Relaxed structures: Cmcm ZrSi(010) on Pbcn Rh2S3(100)

5 cells of ZrSi(010) on 2 of Rh2S3(100), with [201] along [011]; the film is strained by +3.3% and +1.0% in the plane and −0.8% along its normal. The learned potential PET-MAD placed the film on the substrate, for up to three pairs of terminations. DFT then relaxed up to 6 Å on each side of the interface, with the rest of the substrate held and the rest of the film rigid, and the same atoms of each slab alone.

The interface (48 Rh, 72 S, 30 Si and 30 Zr atoms), relaxed in r2SCAN+rVV10:
180
Lattice="5.9894 6.1446 0 -5.9894 6.1446 0 0 0 51.84" pbc="T T F"
S 2.353 3.712 6.629
S -2.359 6.779 6.63
S 3.631 6.779 6.63
S 2.353 9.856 6.629
Rh -1.606 2.778 7.149
Rh -4.393 5.851 7.149
Rh 1.596 5.851 7.149
Rh -1.606 8.923 7.149
S 0.33 1.489 7.867
S -0.335 4.557 7.866
S 0.33 7.633 7.867
S -0.335 10.701 7.866
Rh 1.502 3.262 8.836
Rh -1.504 6.332 8.833
Rh 4.485 6.332 8.833
Rh 1.502 9.406 8.836
S -3.622 5.468 9.257
S 2.368 5.468 9.257
S -2.371 8.537 9.258
S 3.618 8.537 9.258
S 0.655 2.417 10.862
S -0.655 5.49 10.862
S 5.334 5.49 10.862
S 0.655 8.561 10.862
Rh -1.482 3.269 11.245
Rh -4.507 6.341 11.243
Rh 1.482 6.341 11.243
Rh -1.482 9.413 11.245
S -3.283 4.608 12.154
S 2.706 4.608 12.154
S -2.706 7.681 12.154
S 3.283 7.681 12.154
Rh 1.489 2.872 13.059
Rh -1.489 5.944 13.059
Rh 4.5 5.944 13.059
Rh 1.489 9.016 13.059
S -0.654 3.727 13.441
S -5.335 6.799 13.441
S 0.654 6.799 13.441
S -0.654 9.871 13.441
S 2.341 3.727 15.109
S -2.341 6.799 15.109
S 3.648 6.799 15.109
S 2.341 9.871 15.109
Rh -1.505 2.872 15.491
Rh -4.484 5.944 15.491
Rh 1.505 5.944 15.491
Rh -1.505 9.016 15.491
S 0.288 1.536 16.396
S -0.289 4.608 16.396
S 0.289 7.681 16.396
S -0.288 10.753 16.396
Rh 1.505 3.273 17.302
Rh -1.505 6.345 17.302
Rh 4.484 6.345 17.302
Rh 1.505 9.418 17.302
S -2.341 2.418 17.684
S -3.648 5.49 17.684
S 2.341 5.49 17.684
S -2.341 8.562 17.684
S 0.654 2.418 19.352
S -0.654 5.49 19.352
S 5.335 5.49 19.352
S 0.654 8.562 19.352
Rh -1.489 3.273 19.733
Rh -4.5 6.345 19.733
Rh 1.489 6.345 19.733
Rh -1.489 9.418 19.733
S -3.283 4.608 20.639
S 2.706 4.608 20.639
S -2.706 7.681 20.639
S 3.283 7.681 20.639
Rh 1.489 2.872 21.545
Rh -1.489 5.944 21.545
Rh 4.5 5.944 21.545
Rh 1.489 9.016 21.545
S -0.654 3.727 21.927
S -5.335 6.799 21.927
S 0.654 6.799 21.927
S -0.654 9.871 21.927
S 2.341 3.727 23.595
S -2.341 6.799 23.595
S 3.648 6.799 23.595
S 2.341 9.871 23.595
Rh -1.505 2.872 23.976
Rh -4.484 5.944 23.976
Rh 1.505 5.944 23.976
Rh -1.505 9.016 23.976
S 0.288 1.536 24.882
S -0.289 4.608 24.882
S 0.289 7.681 24.882
S -0.288 10.753 24.882
Rh 1.503 3.265 25.781
Rh -1.514 6.333 25.781
Rh 4.48 6.337 25.791
Rh 1.502 9.42 25.798
S -3.654 5.483 26.204
S 2.341 5.481 26.172
S -2.358 8.54 26.167
S 3.637 8.552 26.204
S 0.622 2.395 27.797
S -0.67 5.47 27.79
S 5.3 5.486 27.832
S 0.635 8.573 27.814
Rh -1.522 3.255 28.232
Rh -4.501 6.32 28.219
Rh 1.476 6.327 28.208
Rh -1.543 9.39 28.185
S 2.598 4.498 29.125
S -3.304 4.593 29.23
S -2.693 7.6 29.153
S 3.228 7.646 29.195
Rh 1.463 2.681 30.049
Rh -1.464 5.839 30.074
Rh 4.327 5.777 30.092
Rh 1.391 9.033 30.078
S 0.653 6.873 30.449
S 0.512 0.566 30.521
S -0.813 9.808 30.523
S -0.631 3.68 30.571
Si -1.796 2.705 32.223
Si 3.03 5.275 32.164
Si -4.171 7.736 32.239
Si -0.775 6.537 32.282
Si 0.668 10.022 32.275
Zr -3.032 5.21 32.707
Zr 1.77 7.612 32.725
Zr 0.652 3.989 32.828
Zr 5.383 6.439 32.827
Zr -1.83 8.955 32.815
Zr -1.767 2.819 34.916
Zr 3.018 5.234 34.902
Zr -0.593 6.435 34.917
Zr -4.221 7.686 34.908
Zr 0.576 10.148 34.921
Si 0.615 4.004 35.546
Si -3.007 5.238 35.487
Si 1.803 7.694 35.507
Si -1.807 8.908 35.532
Si 5.39 6.471 35.554
Si 2.395 3.39 37.082
Si -1.199 4.619 37.082
Si -4.792 5.848 37.082
Si 3.593 7.077 37.082
Si -0.001 8.306 37.082
Zr 0 2.161 37.727
Zr 1.198 5.848 37.727
Zr -2.396 7.077 37.727
Zr 2.395 9.535 37.727
Zr -1.198 10.764 37.727
Zr 2.395 3.389 39.818
Zr -1.199 4.618 39.818
Zr -4.793 5.847 39.818
Zr 3.592 7.076 39.818
Zr -0.001 8.305 39.818
Si -0.001 2.16 40.465
Si 1.197 5.847 40.465
Si -2.397 7.075 40.465
Si 2.395 9.533 40.465
Si -1.199 10.762 40.465
Si -1.798 2.776 42.029
Si 2.994 5.234 42.029
Si -0.6 6.463 42.029
Si -4.194 7.692 42.029
Si 0.598 10.15 42.029
Zr 0.599 4.004 42.594
Zr -2.994 5.233 42.594
Zr 5.391 6.462 42.594
Zr 1.797 7.691 42.594
Zr -1.796 8.92 42.594
Zr -1.796 2.772 44.798
Zr 2.995 5.23 44.798
Zr -0.599 6.459 44.798
Zr -4.192 7.688 44.798
Zr 0.599 10.146 44.798
Si 0.599 4.001 45.274
Si -2.994 5.23 45.274
Si 5.391 6.459 45.274
Si 1.797 7.688 45.274
Si -1.796 8.917 45.274

The strained slab of Cmcm ZrSi(010) alone (30 Si and 30 Zr atoms), relaxed in r2SCAN+rVV10:
60
Lattice="5.9894 6.1446 0 -5.9894 6.1446 0 0 0 26.88" pbc="T T F"
Si -1.955 2.797 6.9
Si 2.837 5.255 6.9
Si -0.757 6.484 6.9
Si -4.351 7.712 6.9
Si 0.441 10.17 6.9
Zr 0.441 4.026 7.388
Zr -3.153 5.255 7.388
Zr 5.232 6.484 7.388
Zr 1.639 7.713 7.388
Zr -1.955 8.942 7.388
Zr -1.955 2.798 9.602
Zr 2.836 5.256 9.602
Zr -0.757 6.485 9.602
Zr -4.351 7.714 9.602
Zr 0.44 10.172 9.602
Si 0.44 4.027 10.163
Si -3.153 5.256 10.163
Si 5.232 6.485 10.163
Si 1.638 7.714 10.163
Si -1.955 8.943 10.163
Si 2.237 3.413 11.749
Si -1.357 4.641 11.749
Si -4.95 5.87 11.749
Si 3.435 7.099 11.749
Si -0.159 8.328 11.749
Zr -0.159 2.184 12.394
Zr 1.039 5.871 12.394
Zr -2.554 7.1 12.394
Zr 2.237 9.557 12.394
Zr -1.357 10.786 12.394
Zr 2.236 3.412 14.486
Zr -1.357 4.641 14.486
Zr -4.951 5.87 14.486
Zr 3.434 7.098 14.486
Zr -0.159 8.327 14.486
Si -0.159 2.183 15.132
Si 1.039 5.869 15.132
Si -2.555 7.098 15.132
Si 2.236 9.556 15.132
Si -1.357 10.785 15.132
Si -1.956 2.799 16.697
Si 2.835 5.257 16.697
Si -0.758 6.486 16.697
Si -4.352 7.715 16.697
Si 0.44 10.173 16.697
Zr 0.441 4.027 17.261
Zr -3.153 5.256 17.261
Zr 5.232 6.485 17.261
Zr 1.639 7.713 17.261
Zr -1.955 8.943 17.261
Zr -1.955 2.795 19.465
Zr 2.837 5.253 19.465
Zr -0.757 6.482 19.465
Zr -4.35 7.711 19.465
Zr 0.441 10.169 19.465
Si 0.441 4.024 19.942
Si -3.152 5.253 19.942
Si 5.233 6.482 19.942
Si 1.639 7.711 19.942
Si -1.955 8.94 19.942
